Relaxed point defects in Rb18Ti4O17 (P-1)

Each is one defect in a periodic cell, named by the atoms that it adds and removes. Nearby atoms may have rearranged, and its site needn't be the most stable one. Unless it was free, the lattice is the bulk crystal's, which may come from another functional.

One interstitial O atom (O35Rb36Ti8, net moment 2 μB), relaxed in r2SCAN with the lattice free:
79
Lattice="-6.278 -5.4023 -10.0338 8.4224 1.2663 -10.0627 19.7866 -5.4553 -9.9844" pbc="T T T"
O 21.107 -9.136 -26.983
O 14.715 -7.818 -25.671
Rb 16.411 -7.432 -23.515
O 11.264 -6.816 -22.274
Rb 20.154 -5.902 -22.268
Rb 13.56 -5.118 -21.558
Rb 26.524 -5.076 -21.495
O 14.917 -8.86 -21.433
O 17.81 -4.935 -20.74
O 4.758 -4.793 -20.699
Rb 12.545 -8.129 -20.164
Rb 16.146 -6.928 -19.927
Rb 9.883 -5.493 -19.597
Rb 22.945 -5.583 -19.535
O 13.774 -6.196 -18.658
Rb 19.259 -6.117 -18.561
Rb 6.207 -6.041 -18.625
Ti 13.092 -4.586 -18.068
O 20.955 -3.963 -18.136
O 7.939 -3.913 -18.075
Ti 26.11 -4.537 -18.008
Rb 8.537 -9.153 -17.825
O 17.428 -8.241 -17.818
O 14.395 -3.764 -17.069
O 11.622 -4.979 -17.049
O 24.641 -4.911 -16.997
Ti 19.911 -2.978 -17.017
Ti 6.827 -2.939 -17.008
Rb 12.279 -7.625 -16.576
Rb 2.665 -6.248 -16.574
Rb 15.677 -6.297 -16.474
O 5.479 -4.055 -16.45
O 18.581 -4.079 -16.393
Rb 9.165 -4.995 -15.599
O 7.84 -2.411 -15.573
Rb 22.235 -5.323 -15.534
Rb 5.656 -6.45 -15.075
Rb 16.276 -3.171 -15.069
O 11.798 -1.466 -15.071
Rb 18.693 -6.484 -14.987
Rb 3.247 -3.151 -15.03
Rb -0.262 -4.607 -14.507
Rb 12.733 -4.331 -14.524
O 13.974 -7.238 -14.419
O 16.387 -5.577 -13.664
O 3.424 -5.545 -13.655
Rb 19.292 -3.358 -13.582
Rb 6.239 -3.353 -13.532
Rb 9.742 -1.96 -13.541
Ti 2.077 -6.662 -13.099
O 7.583 -5.921 -13.108
O 10.328 -4.744 -13.061
O -2.718 -4.622 -13.057
Ti 15.057 -6.678 -13.04
Rb 13.28 -0.532 -12.447
O 4.481 -1.365 -12.225
O 0.965 -5.689 -12.031
Ti 8.859 -5.118 -12.049
Ti -4.188 -5.014 -12.039
O 14.014 -5.692 -11.92
Rb 2.696 -3.562 -11.479
Rb 15.71 -3.537 -11.496
O 8.167 -3.541 -11.385
Rb -0.983 -4.111 -10.508
Rb 12.025 -4.07 -10.521
Rb 5.81 -2.727 -10.086
O 1.093 -2.105 -10.024
O 14.087 -2.094 -10.05
Rb 9.373 -1.472 -9.986
O 4.148 -4.807 -9.407
O 17.16 -4.719 -9.318
O 7.016 -0.658 -8.688
Rb 8.444 -4.578 -8.562
Rb -4.656 -4.484 -8.548
O 10.7 -2.836 -7.847
Rb 1.901 -3.668 -7.621
Rb 5.44 -2.239 -6.53
O 7.342 -1.788 -4.5
O 0.787 -0.436 -3.003
